Relaxed surfaces of YBi15O24 (Pm)

Miller indices refer to the conventional cell with roughly a = 7.9 Å, b = 7.8 Å, c = 11.4 Å, beta = 90.9°. A slab's termination, or an adsorbate's site, needn't be the most stable one. Unless it was free, the lattice is the bulk crystal's, which may come from another functional.

A (010) slab (30 Bi, 48 O and 2 Y atoms), relaxed in r2SCAN with the first 32 atoms held:
80
Lattice="7.8557 0 0 -0.2225 11.3078 0 0 0 30.663" pbc="T T F"
O -0.022 1.278 12.081
O 2.996 6.84 12.238
O 3.124 1.236 12.256
O -0.111 7.073 12.26
O 5.532 0.739 13.795
O 5.513 3.543 13.795
Bi 3.562 5.441 13.795
Bi 7.372 5.578 13.795
O 5.434 6.386 13.795
O 5.539 9.21 13.795
Bi 3.419 11.131 13.795
Bi 7.18 11.096 13.795
O 3.124 1.236 15.334
O -0.111 7.073 15.329
O 2.996 6.84 15.351
O -0.022 1.278 15.509
Bi 1.598 2.711 15.733
Bi 5.515 2.689 15.699
Bi 5.569 8.363 15.716
Bi 1.609 8.402 15.752
O 3.901 4.08 16.099
O 7.028 4.171 16.075
O 3.834 9.678 16.069
O 6.851 9.98 16.087
Y 0.014 0.044 17.635
O 1.6 1.84 17.635
O 1.548 4.654 17.635
Bi 3.447 5.568 17.635
Bi 7.511 5.588 17.635
O 1.544 7.487 17.635
O 1.606 10.262 17.635
Bi 3.487 11.105 17.635
Bi 5.876 3.178 7.557
Bi 5.317 8.63 7.886
O 3.472 9.958 7.89
O 7.432 4.506 7.959
O 3.544 7.36 7.988
Bi 1.827 8.6 8.093
Bi 1.267 3.057 8.268
O 7.204 1.902 8.581
O 4.592 3.772 9.004
O 5.737 10.369 9.141
O 6 7.366 9.442
O 1.743 4.6 9.649
O 1.473 10.25 9.563
Bi 3.597 11.104 9.744
O 1.639 1.805 9.93
O 1.551 7.5 9.938
Bi 3.654 5.546 10.01
Bi 7.586 5.879 10.042
Y 7.734 0.074 10.087
O 3.752 9.626 11.217
O 6.867 4.38 11.47
O 7.057 9.902 11.636
O 3.811 4.135 11.65
Bi 5.487 2.793 11.823
Bi 1.67 8.441 11.809
Bi 5.62 8.358 11.822
Bi 1.637 2.651 11.853
O 3.727 9.455 19.01
O 6.727 10.078 19.205
O 7.07 4.211 19.3
O 3.764 4.218 19.373
Bi 1.74 8.411 19.532
O 7.516 1.431 19.629
Bi 5.599 2.565 19.625
Bi 1.53 2.65 19.601
Bi 5.276 8.123 19.766
O 2.52 0.727 19.887
O 0.175 6.74 19.889
O 3.266 7.003 20.077
O 5.261 0.837 21.074
Bi 6.73 10.833 21.126
Bi 7.35 5.264 21.207
O 5.559 6.291 21.312
O 5.617 3.647 21.422
Bi 3.834 4.974 21.367
O 5.404 9.245 21.506
Bi 3.288 0.7 21.813
O 2.865 2.684 21.799

A (010) slab (30 Bi, 48 O and 2 Y atoms), relaxed in r2SCAN with the first 38 atoms held:
80
Lattice="7.8557 0 0 -0.2225 11.3078 0 0 0 31.4123" pbc="T T F"
O -0.022 1.278 12.077
O 2.996 6.84 12.234
O 3.124 1.236 12.252
O -0.111 7.073 12.256
O 5.532 0.739 13.791
O 5.513 3.543 13.791
Bi 3.562 5.441 13.791
Bi 7.372 5.578 13.791
O 5.434 6.386 13.791
O 5.539 9.21 13.791
Bi 3.419 11.131 13.791
Bi 7.18 11.096 13.791
O 3.124 1.236 15.329
O 2.996 6.84 15.347
O -0.111 7.073 15.325
O -0.022 1.278 15.504
Bi 1.598 2.711 15.729
Bi 5.515 2.689 15.695
Bi 1.609 8.402 15.748
Bi 5.569 8.363 15.712
O 3.901 4.08 16.095
O 7.028 4.171 16.071
O 3.834 9.678 16.064
O 6.851 9.98 16.083
Y 0.014 0.044 17.63
O 1.6 1.84 17.63
O 1.548 4.654 17.63
Bi 3.447 5.568 17.63
Bi 7.511 5.588 17.63
O 1.544 7.487 17.63
O 1.606 10.262 17.63
Bi 3.487 11.105 17.63
O 3.901 4.08 19.166
O 7.028 4.171 19.19
O 3.834 9.678 19.196
O 6.851 9.98 19.178
Bi 1.598 2.711 19.532
Bi 1.609 8.402 19.513
O 3.491 1.209 7.791
Bi 5.523 2.356 7.765
O 3.018 6.408 7.838
Bi 2.248 8.345 8.047
Bi 2.16 2.795 8.124
O 7.019 3.664 8.635
O 4.002 3.665 8.752
O 3.983 9.164 8.829
O 6.147 0.922 9.113
O 1.49 10.205 9.644
Bi 7.47 5.308 9.792
Bi 3.44 5.671 9.795
Bi 3.48 11.019 9.785
O 1.631 1.802 9.923
O 1.61 4.544 9.914
O 1.652 7.392 9.889
Y 7.85 0.157 10.191
O 6.881 9.93 11.546
O 6.876 4.356 11.568
O 3.751 4.005 11.7
Bi 1.544 8.348 11.734
O 3.832 9.819 11.732
Bi 5.437 2.712 11.815
Bi 1.72 2.778 11.796
Bi 5.446 8.411 11.803
Bi 5.653 8.157 19.492
O 7.711 1.421 19.68
Bi 5.69 2.578 19.675
O 2.903 6.779 20.006
O 7.665 7.174 20.016
O 2.921 1.051 20.107
Bi 3.757 5.063 21.118
O 5.385 6.354 21.095
Bi 3.585 10.778 21.132
O 5.553 0.569 21.233
Bi 7.186 10.852 21.226
O 5.526 3.683 21.448
Bi 7.302 5.496 21.391
O 5.555 9.119 21.39
O 7.393 6.844 23.041
O 7.307 9.909 23.28
Bi 6.056 8.34 23.402

A (012) slab (45 Bi, 72 O and 3 Y atoms), relaxed in r2SCAN with the first 44 atoms held:
120
Lattice="7.8557 0 0 -0.2225 19.0725 0 0 0 28.9478" pbc="T T F"
Bi 1.598 9.323 12.203
Bi 5.515 9.337 12.165
Bi 1.609 18.866 12.244
Bi 5.569 18.872 12.192
O 1.6 7.275 12.629
O 1.544 16.808 12.624
Bi 3.642 2.987 13.281
Bi 7.403 2.966 13.253
Bi 3.562 12.502 13.252
O -0.022 5.23 13.437
Bi 7.372 12.583 13.362
O 4.056 0.295 13.459
O 3.124 5.064 13.507
O 3.901 9.84 13.522
O 2.996 14.585 13.456
O 7.028 9.913 13.581
O 7.074 0.459 13.714
O -0.111 14.705 13.656
O 5.532 3.53 14.018
O 5.434 13.062 14.013
Bi 5.515 6.22 14.46
Bi 1.598 6.261 14.457
Bi 1.609 15.834 14.476
Bi 5.569 15.782 14.466
O 1.548 8.944 14.895
O 1.606 18.452 14.858
O 3.124 2.586 15.332
O 3.901 7.367 15.343
O 2.996 12.078 15.302
O 3.834 16.845 15.316
O 7.028 7.401 15.43
O -0.022 2.47 15.469
O -0.111 12.234 15.476
O 6.851 17.039 15.549
Bi 3.487 18.953 15.537
Bi 3.447 9.485 15.631
Bi 7.511 9.497 15.647
Y 0.014 0.026 15.736
O 5.513 5.193 16.277
O 5.539 14.737 16.287
Bi 5.515 3.153 16.718
Bi 5.569 12.687 16.745
Bi 1.598 3.138 16.756
Bi 1.609 12.681 16.797
Bi 1.935 5.915 7.767
Bi 1.344 15.333 7.806
O 1.839 3.911 8.119
O 1.366 13.305 8.169
Bi 3.498 18.679 8.754
O 3.569 6.476 8.939
Bi 7.501 8.82 8.889
Bi 3.478 9.309 8.889
O 2.953 16.036 8.932
Bi 7.518 18.746 8.897
O 3.493 1.639 9.041
O 0.396 6.633 8.984
O 7.644 15.981 9.015
O 3.565 11.415 9.074
O 0.099 1.708 9.237
O 1.217 10.177 9.279
O 5.489 18.773 9.339
O 5.555 9.6 9.534
Bi 5.853 2.869 9.8
Bi 1.964 2.892 9.903
Bi 5.507 12.345 9.854
Bi 1.849 12.354 9.928
O 3.833 13.505 10.556
O 4.129 3.855 10.711
O 3.02 18.281 10.746
O 1.89 5.11 10.82
O 3.205 8.802 10.888
O 1.469 14.64 10.907
O -0.074 18.397 10.921
O 6.948 4.208 10.979
Bi 3.747 5.914 11.006
O 7.691 8.423 10.975
Bi 3.302 15.584 11.031
O 6.749 13.62 11.13
Y 0.111 6.097 11.215
Bi 7.488 15.578 11.163
O 5.798 1.797 11.642
O 5.429 11.372 11.72
O 1.608 1.098 17.217
O 1.628 10.689 17.326
Bi 7.354 6.515 17.721
Bi 6.958 16.233 17.668
O 0.199 8.487 17.914
O 7.224 13.239 17.916
O 7.255 18.406 17.887
Bi 3.699 6.466 17.973
O 5.521 7.4 18.044
O 3.872 3.493 18.111
O 7.118 3.735 18.055
Bi 3.288 15.825 18.063
O 5.062 16.86 18.141
O 2.389 17.756 18.135
O 4.101 13.279 18.295
O 3.127 8.473 18.403
Bi 5.313 0.151 19.04
Bi 1.453 0.132 19.102
Bi 1.572 9.638 19.152
Bi 5.361 9.861 19.287
O 1.464 2.825 19.53
O 3.412 0.916 19.841
O 1.61 12.793 19.832
O 7.184 6.003 19.928
O 3.502 10.701 19.876
O 5.877 2.053 19.989
O 4.058 5.87 20.016
Y 7.405 13.219 19.992
Bi 3.596 3.016 20.116
Bi 7.417 3.573 20.099
O 6.628 15.265 20.199
O 3.504 15.619 20.163
O 6.116 11.582 20.296
Bi 3.63 12.788 20.28
O 5.553 18.178 20.745
O 5.574 8.636 20.934
Bi 5.611 6.608 21.184
Bi 5.164 16.226 21.285

A (001) slab (15 Bi, 24 O and 1 Y atoms), relaxed in r2SCAN with the first 16 atoms held:
40
Lattice="7.6795 0 0 0 7.8557 0 0 0 26.6462" pbc="T T F"
O 3.84 5.532 11.333
O 2.301 3.124 11.831
O 5.378 3.124 11.831
O 2.126 7.834 11.872
O 5.553 7.834 11.872
O 0 1.6 12.434
Bi 1.901 1.598 13.305
Bi 5.778 1.598 13.305
Bi 1.935 5.515 13.284
Bi 5.744 5.515 13.284
O 3.84 5.513 14.137
O 1.535 3.901 14.674
O 6.144 3.901 14.674
O 1.56 7.028 14.765
O 6.12 7.028 14.765
O 0 1.548 15.249
Bi 1.815 5.721 7.797
Bi 5.864 5.721 7.797
O 3.84 5.878 8.196
O 1.644 4.034 8.916
O 6.035 4.034 8.916
O 1.56 6.884 9.419
O 6.12 6.884 9.419
O 0 1.757 9.51
Bi 0 3.581 10.297
Bi 3.84 3.607 10.414
Bi 3.84 7.42 10.425
Y 0 0.043 10.631
Bi 0 3.477 16.14
Bi 3.84 3.675 16.06
Bi 3.84 7.312 16.083
Bi 0 7.499 16.193
O 3.84 5.488 17.004
O 2.247 3.042 17.438
O 5.433 3.042 17.438
O 2.247 0.074 17.492
O 5.432 0.074 17.492
O 0 1.584 18.445
Bi 2.026 1.58 18.829
Bi 5.654 1.58 18.829

A (112) slab (45 Bi, 72 O and 3 Y atoms), relaxed in r2SCAN with the first 40 atoms held:
120
Lattice="10.9857 0 0 -0.4084 15.8723 0 0 0 25.9965" pbc="T T F"
O 9.211 4.357 11.597
O 3.489 12.256 11.562
O 1.023 3.593 11.663
O 6.321 11.518 11.665
Bi 2.36 1.998 11.927
O 1.467 7.93 12.021
O 6.766 15.789 12.02
O 0.523 0.215 12.149
Bi 8.021 1.89 12.051
Bi 2.342 5.947 12.053
Bi 7.84 5.955 12.076
O 5.867 8.014 12.066
Bi 2.215 9.983 12.057
Bi 7.706 9.992 12.063
Bi 7.761 13.825 12.141
Bi 2.217 13.848 12.172
O 3.866 3.708 12.315
O 6.512 4.38 12.434
O 9.045 11.644 12.516
O 0.855 12.284 12.457
O 1.009 5.6 13.621
O 3.686 6.448 13.655
O 6.396 13.478 13.699
O 8.936 14.534 13.725
O 5.994 2.047 13.941
O 0.297 9.965 13.888
Bi 5.288 0.014 13.992
Bi 5.182 4.047 14.013
Bi 10.665 4.035 13.994
Bi 10.599 7.91 13.982
O 1.47 1.988 14.061
Bi 5.122 8.003 14.095
O 6.9 10.104 14.079
Bi 5.074 11.896 14.099
Bi 10.571 11.959 14.09
Y 0.01 0.025 14.296
O 3.587 13.507 14.337
O 9.231 5.617 14.369
O 6.475 6.41 14.383
O 0.899 14.23 14.434
O 5.934 7.67 7.949
Bi 6.645 13.909 7.878
O 0.229 15.226 7.916
Bi 1.464 6.081 7.99
Bi 6.896 5.818 8.061
Bi 1.801 13.982 8.102
Bi 7.606 9.464 8.202
O 6.047 0.587 8.277
Bi 2.521 2.01 8.26
O 0.291 8.409 8.286
O 0.7 11.621 8.272
O 5.184 4.687 8.403
Bi 1.93 9.71 8.515
Bi 7.965 1.378 8.615
O 2.942 15.749 8.644
O 7.073 12.066 8.705
O 1.755 4.081 8.765
O 8.518 7.61 8.792
O 8.026 15.19 8.835
O 2.763 7.354 8.922
O 5.211 13.926 9.434
O 0.082 5.96 9.613
O 9.146 10.098 9.668
O 1.101 1.556 9.761
O 3.851 2.272 9.835
O 6.25 9.549 9.789
Bi 4.974 0.095 9.97
Bi 10.722 3.766 9.995
Bi 4.875 7.827 9.97
Bi 10.181 8.012 10.017
Bi 5.063 11.644 9.979
Bi 10.479 11.813 9.978
Bi 10.486 15.629 10.104
O 6.801 5.709 10.192
O 1.264 13.872 10.158
O 3.492 9.595 10.286
O 9.321 1.478 10.372
O 6.798 2.267 10.362
Y 5.284 3.895 10.392
O 0.853 10.177 10.462
O 3.684 0.28 15.416
O 9.114 8.415 15.615
O 0.767 7.81 15.718
O 6.096 15.65 15.738
O 9.694 0.971 15.965
O 0.793 4.497 16.037
Bi 7.812 6.093 16.023
O 6.027 12.022 16.022
Bi 7.613 13.774 15.986
Bi 2.283 14.163 15.958
Bi 2.446 2.018 16.06
Bi 7.957 2.317 16.113
Bi 7.561 9.844 16.127
Bi 2.356 6.133 16.225
O 6.468 4.318 16.408
O 0.889 12.166 16.362
O 1.282 0.188 16.471
Bi 2.316 10.333 16.485
O 8.856 11.64 16.607
O 6.373 7.796 16.785
O 9.157 3.781 17.059
O 3.529 8.526 17.087
O 9.798 14.193 17.15
O 4.733 2.082 17.34
O 3.521 4.766 17.476
Bi 10.744 8.043 17.569
Bi 5.821 0.13 17.738
O 3.349 11.683 17.685
Bi 10.606 0.432 17.766
Bi 10.418 12.287 17.819
O 7.509 1.341 17.935
O 0.891 2.316 17.884
O 0.786 9.818 17.866
O 6.508 13.972 17.942
Bi 0.011 4.193 17.983
O 1.159 6.508 17.984
Bi 5.253 3.914 18.097
Y 5.351 12.05 18.055
Bi 5.103 8.212 18.372
O 5.957 10.091 18.548
